Relaxed crystal structures

Fe2CuAuP2 (P4mm), relaxed in r2SCAN+rVV10:
{"group": "P4mm", "cell": {"a": 3.689, "c": 5.617}, "sites": [["Fe", "2c", 0.5, 0, 0], ["Cu", "1a", 0, 0, 0.3671], ["Au", "1b", 0.5, 0.5, 0.6214], ["P", "1a", 0, 0, 0.7859], ["P", "1b", 0.5, 0.5, 0.2086]]}

Fe2CuAuP2 (P21/m), relaxed in r2SCAN+rVV10:
{"group": "P2_1/m", "cell": {"a": 6.35, "b": 3.612, "c": 6.496, "beta": 87.96}, "sites": [["Fe", "2e", 0.8552, 0.25, 0.0581], ["Fe", "2e", 0.3517, 0.25, 0.4318], ["Cu", "2e", 0.9815, 0.25, 0.649], ["Au", "2e", 0.4717, 0.25, 0.8382], ["P", "2e", 0.1827, 0.25, 0.1437], ["P", "2e", 0.7224, 0.25, 0.3828]]}

Fe2CuAuP2 (Pm), relaxed in r2SCAN+rVV10:
{"group": "Pm", "cell": {"a": 17.742, "b": 3.06, "c": 5.679, "beta": 96.37}, "sites": [["Fe", "1a", 0, 0, 0.2], ["Fe", "1b", -0.0001, 0.5, 0.8119], ["P", "1a", 0.0581, 0, 0.6044], ["P", "1b", 0.9505, 0.5, 0.4332], ["Fe", "1b", 0.1489, 0.5, 0.7626], ["Fe", "1a", 0.1483, 0, 0.3636], ["P", "1b", 0.0919, 0.5, 0.1108], ["P", "1a", 0.2051, 0, 1.0136], ["Fe", "1a", 0.2942, 0, 0.3143], ["Fe", "1b", 0.2955, 0.5, 0.9135], ["P", "1a", 0.351, 0, 0.7016], ["P", "1b", 0.2394, 0.5, 0.5251], ["Fe", "1b", 0.4437, 0.5, 0.8504], ["Fe", "1a", 0.4418, 0, 0.4634], ["P", "1b", 0.3846, 0.5, 0.2168], ["P", "1a", 0.4996, 0, 0.1325], ["Cu", "1b", 0.5551, 0.5, 0.5453], ["Cu", "1b", 0.5827, 0.5, 1.0192], ["Au", "1a", 0.6623, 0, 0.7709], ["Au", "1a", 0.6771, 0, 0.2904], ["Cu", "1b", 0.764, 0.5, 0.5972], ["Cu", "1b", 0.762, 0.5, 1.0292], ["Au", "1a", 0.8735, 0, 0.858], ["Au", "1a", 0.8414, 0, 0.3383]]}

Fe2CuAuP2 (P21/m), relaxed in r2SCAN+rVV10:
{"group": "P2_1/m", "cell": {"a": 5.094, "b": 3.014, "c": 20.346, "beta": 82.18}, "sites": [["P", "2e", 0.2977, 0.75, 0.0191], ["Fe", "2e", 0.9701, 0.25, 0.0572], ["Fe", "2e", 0.4539, 0.25, 0.0851], ["P", "2e", 0.7414, 0.75, 0.1234], ["P", "2e", 0.1017, 0.25, 0.1636], ["Fe", "2e", 0.3859, 0.75, 0.1968], ["Fe", "2e", 0.8677, 0.75, 0.2271], ["P", "2e", 0.537, 0.25, 0.2687], ["Cu", "2e", 0.1893, 0.75, 0.3204], ["Cu", "2e", 0.6773, 0.75, 0.3465], ["Au", "2e", 0.4417, 0.25, 0.4423], ["Au", "2e", 0.9578, 0.75, 0.4408]]}

Fe2CuAuP2 (Cm), relaxed in r2SCAN+rVV10:
{"group": "Cm", "cell": {"a": 34.369, "b": 3.083, "c": 5.73, "beta": 92.02}, "sites": [["Fe", "2a", 0.4986, 0, 0.32], ["Fe", "2a", 0.4983, 0, 0.8005], ["P", "2a", 0.0252, 0, 0.5854], ["P", "2a", 0.5454, 0, 0.0597], ["Fe", "2a", 0.5731, 0, 0.7029], ["Fe", "2a", 0.0703, 0, 0.3021], ["P", "2a", 0.1013, 0, 0.9425], ["P", "2a", 0.6181, 0, 0.4426], ["Fe", "2a", 0.1469, 0, 0.2227], ["Fe", "2a", 0.6473, 0, 0.8215], ["P", "2a", 0.1747, 0, 0.5936], ["P", "2a", 0.6931, 0, 0.0983], ["Fe", "2a", 0.7213, 0, 0.7362], ["Fe", "2a", 0.2224, 0, 0.3347], ["P", "2a", 0.2483, 0, -0.032], ["P", "2a", 0.768, 0, 0.485], ["Cu", "2a", 0.2985, 0, 0.2469], ["Cu", "2a", 0.3057, 0, 0.7791], ["Au", "2a", 0.852, 0, 0.5291], ["Au", "2a", 0.8516, 0, 0.0394], ["Cu", "2a", 0.4, 0, 0.2842], ["Cu", "2a", 0.3984, 0, 0.8013], ["Au", "2a", 0.9432, 0, 0.5524], ["Au", "2a", 0.9491, 0, 0.0517]]}

Fe2CuAuP2 (Cm), relaxed in r2SCAN+rVV10:
{"group": "Cm", "cell": {"a": 101.78, "b": 3.054, "c": 5.739, "beta": 90.61}, "sites": [["Fe", "2a", 0.4995, 0, 0.331], ["Fe", "2a", 0.4993, 0, 0.8106], ["P", "2a", 0.0085, 0, 0.5921], ["Fe", "2a", 0.5247, 0, 0.7048], ["Fe", "2a", 0.0237, 0, 0.3029], ["P", "2a", 0.5153, 0, 0.0631], ["P", "2a", 0.0343, 0, 0.939], ["Fe", "2a", 0.0495, 0, 0.2135], ["Fe", "2a", 0.5498, 0, 0.8097], ["P", "2a", 0.54, 0, 0.4386], ["P", "2a", 0.0595, 0, 0.5804], ["Fe", "2a", 0.575, 0, 0.7158], ["Fe", "2a", 0.0749, 0, 0.312], ["P", "2a", 0.5654, 0, 0.0809], ["P", "2a", 0.0847, 0, 0.9479], ["Fe", "2a", 0.1002, 0, 0.2215], ["Fe", "2a", 0.6002, 0, 0.8176], ["P", "2a", 0.5906, 0, 0.4494], ["P", "2a", 0.11, 0, 0.5894], ["Fe", "2a", 0.6255, 0, 0.7259], ["Fe", "2a", 0.1255, 0, 0.322], ["P", "2a", 0.6158, 0, 0.0903], ["P", "2a", 0.1352, 0, 0.9576], ["Fe", "2a", 0.1508, 0, 0.2307], ["Fe", "2a", 0.6508, 0, 0.8268], ["P", "2a", 0.6411, 0, 0.4588], ["P", "2a", 0.1605, 0, 0.5987], ["Fe", "2a", 0.676, 0, 0.7356], ["Fe", "2a", 0.1761, 0, 0.3317], ["P", "2a", 0.6663, 0, 0.0999], ["P", "2a", 0.1857, 0, 0.9673], ["Fe", "2a", 0.2013, 0, 0.2401], ["Fe", "2a", 0.7013, 0, 0.8362], ["P", "2a", 0.6916, 0, 0.4681], ["P", "2a", 0.211, 0, 0.608], ["Fe", "2a", 0.7266, 0, 0.745], ["Fe", "2a", 0.2266, 0, 0.3411], ["P", "2a", 0.7168, 0, 0.1096], ["P", "2a", 0.2362, 0, 0.9774], ["Fe", "2a", 0.252, 0, 0.2501], ["Fe", "2a", 0.7518, 0, 0.8471], ["P", "2a", 0.742, 0, 0.4773], ["P", "2a", 0.2612, 0, 0.6162], ["Fe", "2a", 0.777, 0, 0.7528], ["Fe", "2a", 0.2775, 0, 0.352], ["P", "2a", 0.7673, 0, 0.1185], ["P", "2a", 0.2861, 0, 0.982], ["P", "2a", 0.7927, 0, 0.4957], ["Cu", "2a", 0.3032, 0, 0.2508], ["Cu", "2a", 0.3059, 0, 0.8069], ["Au", "2a", 0.8201, 0, 0.5318], ["Au", "2a", 0.8223, 0, 0.0455], ["Cu", "2a", 0.3376, 0, 0.3102], ["Cu", "2a", 0.3369, 0, 0.7729], ["Au", "2a", 0.8542, 0, 0.547], ["Au", "2a", 0.8526, 0, 0.0431], ["Cu", "2a", 0.3694, 0, 0.2877], ["Cu", "2a", 0.3695, 0, 0.809], ["Au", "2a", 0.8852, 0, 0.551], ["Au", "2a", 0.8858, 0, 0.0519], ["Cu", "2a", 0.4016, 0, 0.3061], ["Cu", "2a", 0.4016, 0, 0.8029], ["Au", "2a", 0.9175, 0, 0.5576], ["Au", "2a", 0.9178, 0, 0.0576], ["Cu", "2a", 0.4337, 0, 0.3177], ["Cu", "2a", 0.4337, 0, 0.8036], ["Au", "2a", 0.9503, 0, 0.5641], ["Au", "2a", 0.9491, 0, 0.0635], ["Cu", "2a", 0.4658, 0, 0.3008], ["Cu", "2a", 0.4658, 0, 0.8328], ["Au", "2a", 0.9805, 0, 0.5684], ["Au", "2a", 0.9829, 0, 0.0691]]}

Fe2CuAuP2 (Cm), relaxed in r2SCAN+rVV10:
{"group": "Cm", "cell": {"a": 35.036, "b": 3.044, "c": 5.726, "beta": 90.46}, "sites": [["Fe", "2a", 0.9986, 0, 0.195], ["Fe", "2a", 0.4936, 0, 0.818], ["P", "2a", 0.0231, 0, 0.5698], ["P", "2a", 0.5419, 0, 0.081], ["Fe", "2a", 0.5687, 0, 0.711], ["Fe", "2a", 0.0714, 0, 0.3101], ["P", "2a", 0.0978, 0, 0.9446], ["P", "2a", 0.6148, 0, 0.4435], ["Fe", "2a", 0.1442, 0, 0.2144], ["Fe", "2a", 0.6429, 0, 0.8118], ["P", "2a", 0.1707, 0, 0.5808], ["P", "2a", 0.6884, 0, 0.0829], ["Fe", "2a", 0.7164, 0, 0.7171], ["Fe", "2a", 0.2181, 0, 0.3165], ["P", "2a", 0.2428, 0, 0.946], ["P", "2a", 0.7623, 0, 0.4599], ["Cu", "2a", 0.2926, 0, 0.2112], ["Cu", "2a", 0.3008, 0, 0.7749], ["Au", "2a", 0.8402, 0, 0.4911], ["Au", "2a", 0.8493, 0, 0.0079], ["Cu", "2a", 0.3932, 0, 0.283], ["Cu", "2a", 0.3898, 0, 0.7202], ["Au", "2a", 0.9441, 0, 0.5098], ["Au", "2a", 0.9329, 0, 0.9981]]}
